Relaxed crystal structures

NaTm(SO4)2 (P21/m), relaxed in r2SCAN:
{"group": "P2_1/m", "cell": {"a": 4.628, "b": 6.805, "c": 9.512, "beta": 97.48}, "sites": [["Na", "2e", 0.1227, 0.25, 0.349], ["Tm", "2e", 0.1466, 0.25, 0.8208], ["S", "2e", 0.6381, 0.25, 0.072], ["S", "2e", 0.6605, 0.25, 0.5923], ["O", "2e", 0.3172, 0.25, 0.061], ["O", "2e", 0.3549, 0.25, 0.6236], ["O", "2e", 0.6624, 0.25, 0.4404], ["O", "2e", 0.7055, 0.25, 0.9223], ["O", "4f", 0.1823, 0.5789, 0.3364], ["O", "4f", 0.2379, 0.5753, 0.8526]]}

NaLu(SO4)2 (P21/m), relaxed in r2SCAN:
{"group": "P2_1/m", "cell": {"a": 4.63, "b": 6.81, "c": 9.538, "beta": 97.36}, "sites": [["Na", "2e", 0.1237, 0.25, 0.3504], ["Lu", "2e", 0.1455, 0.25, 0.8216], ["S", "2e", 0.6379, 0.25, 0.0723], ["S", "2e", 0.6594, 0.25, 0.593], ["O", "2e", 0.3173, 0.25, 0.0619], ["O", "2e", 0.3535, 0.25, 0.6237], ["O", "2e", 0.6625, 0.25, 0.4416], ["O", "2e", 0.7049, 0.25, 0.9229], ["O", "4f", 0.1841, 0.5788, 0.3359], ["O", "4f", 0.2378, 0.5756, 0.8526]]}

LuYTa2O8 (C2), relaxed in r2SCAN:
{"group": "I2", "cell": {"a": 5.294, "b": 10.91, "c": 5.046, "beta": 95.49}, "sites": [["Ta", "2a", 0, 0.65, 0], ["Ta", "2b", 0, 0.8538, 0.5], ["Y", "2a", 0, 0.1202, 0], ["Lu", "2b", 0, 0.3836, 0.5], ["O", "4c", 0.8441, 0.5407, 0.751], ["O", "4c", 0.6614, 0.4617, 0.2474], ["O", "4c", 0.7559, 0.7211, 0.2196], ["O", "4c", 0.7435, 0.2839, 0.7771]]}

LuYTa2O8 (C2), relaxed in PBE0:
{"group": "I2", "cell": {"a": 5.291, "b": 10.901, "c": 5.037, "beta": 95.54}, "sites": [["Ta", "2a", 0, 0.65, 0], ["Ta", "2b", 0, 0.853, 0.5], ["Y", "2a", 0, 0.1196, 0], ["Lu", "2b", 0, 0.3836, 0.5], ["O", "4c", 0.8441, 0.5412, 0.7512], ["O", "4c", 0.6609, 0.4605, 0.2475], ["O", "4c", 0.7566, 0.7206, 0.2204], ["O", "4c", 0.743, 0.2835, 0.7768]]}

Hf2GeSiO8 (I-4), relaxed in r2SCAN:
{"group": "I-4", "cell": {"a": 4.788, "c": 10.475}, "sites": [["Ge", "2a", 0, 0, 0], ["Si", "2c", 0, 0.5, 0.25], ["Hf", "2b", 0, 0, 0.5], ["Hf", "2d", 0, 0.5, 0.75], ["O", "8g", 0.2771, 0.167, 0.0812], ["O", "8g", 0.8354, 0.7517, 0.3284]]}

Hf2ZrGeO8 (I-42m), relaxed in r2SCAN:
{"group": "I-42m", "cell": {"a": 4.993, "c": 10.456}, "sites": [["Ge", "2a", 0, 0, 0], ["Zr", "2b", 0, 0, 0.5], ["Hf", "4d", 0, 0.5, 0.25], ["O", "8i", 0.1978, 0.1978, 0.3399], ["O", "8i", 0.214, 0.214, 0.0899]]}

LuHf2TaO8 (I-42m), relaxed in r2SCAN:
{"group": "I-42m", "cell": {"a": 5.086, "c": 10.605}, "sites": [["Ta", "2a", 0, 0, 0], ["Lu", "2b", 0, 0, 0.5], ["Hf", "4d", 0, 0.5, 0.25], ["O", "8i", 0.2246, 0.2246, 0.3417], ["O", "8i", 0.2209, 0.2209, 0.0964]]}

LuHf2TaO8 (C2), relaxed in r2SCAN:
{"group": "C2", "cell": {"a": 11.708, "b": 5.14, "c": 10.128, "beta": 114.29}, "sites": [["Lu", "2a", 0, 0, 0], ["Lu", "2b", 0, 0.0776, 0.5], ["Hf", "4c", 0.2476, 0.0247, 0.8619], ["Hf", "4c", 0.2361, 0.5831, 0.6102], ["Ta", "4c", 0.0257, 0.5288, 0.7682], ["O", "4c", 0.0898, 0.38, 0.4087], ["O", "4c", 0.0949, 0.7913, 0.6826], ["O", "4c", 0.0884, 0.6901, 0.1695], ["O", "4c", 0.0943, 0.2453, 0.8969], ["O", "4c", 0.1614, 0.7482, 0.9536], ["O", "4c", 0.1613, 0.2924, 0.694], ["O", "4c", 0.1638, 0.2149, 0.1881], ["O", "4c", 0.1617, 0.8816, 0.4699]]}

LaLuTa2O8 (C2), relaxed in r2SCAN:
{"group": "I2", "cell": {"a": 5.453, "b": 11.146, "c": 5.095, "beta": 95.82}, "sites": [["Ta", "2a", 0, 0.648, 0], ["Ta", "2b", 0, 0.8459, 0.5], ["La", "2a", 0, 0.1139, 0], ["Lu", "2b", 0, 0.3796, 0.5], ["O", "4c", 0.8611, 0.5366, 0.7527], ["O", "4c", 0.6675, 0.451, 0.238], ["O", "4c", 0.7601, 0.7178, 0.2118], ["O", "4c", 0.7347, 0.2814, 0.772]]}

Lu2TaO4(AsO4) (I-4), relaxed in r2SCAN:
{"group": "I-4", "cell": {"a": 5.06, "c": 10.918}, "sites": [["Ta", "2a", 0, 0, 0], ["As", "2c", 0, 0.5, 0.25], ["Lu", "2b", 0, 0, 0.5], ["Lu", "2d", 0, 0.5, 0.75], ["O", "8g", 0.2761, 0.1659, 0.0853], ["O", "8g", 0.8283, 0.7268, 0.3342]]}

LuHf2O4(AsO4) (I-42m), relaxed in r2SCAN:
{"group": "I-42m", "cell": {"a": 5.018, "c": 10.794}, "sites": [["As", "2a", 0, 0, 0], ["Lu", "2b", 0, 0, 0.5], ["Hf", "4d", 0, 0.5, 0.25], ["O", "8i", 0.1988, 0.1988, 0.3335], ["O", "8i", 0.2019, 0.2019, 0.0861]]}

Lu2TaO4(AsO4) (I-4m2), relaxed in r2SCAN:
{"group": "I-4m2", "cell": {"a": 7.081, "c": 6.424}, "sites": [["Lu", "2a", 0, 0, 0], ["Lu", "2c", 0, 0.5, 0.25], ["Ta", "2b", 0, 0, 0.5], ["As", "2d", 0, 0.5, 0.75], ["O", "8i", 0, 0.1928, 0.3076], ["O", "8i", 0, 0.3182, 0.9213]]}

Lu2TaO4(AsO4) (P2/c), relaxed in r2SCAN:
{"group": "P2/c", "cell": {"a": 4.951, "b": 10.968, "c": 5.167, "beta": 88.39}, "sites": [["Ta", "2e", 0, 0.1443, 0.25], ["As", "2f", 0.5, 0.3759, 0.25], ["Lu", "2e", 0, 0.6228, 0.25], ["Lu", "2f", 0.5, 0.8806, 0.25], ["O", "4g", 0.8247, 0.786, 0.4634], ["O", "4g", 0.7406, 0.9555, 0.9083], ["O", "4g", 0.3165, 0.2924, 0.0353], ["O", "4g", 0.2563, 0.4585, 0.4101]]}
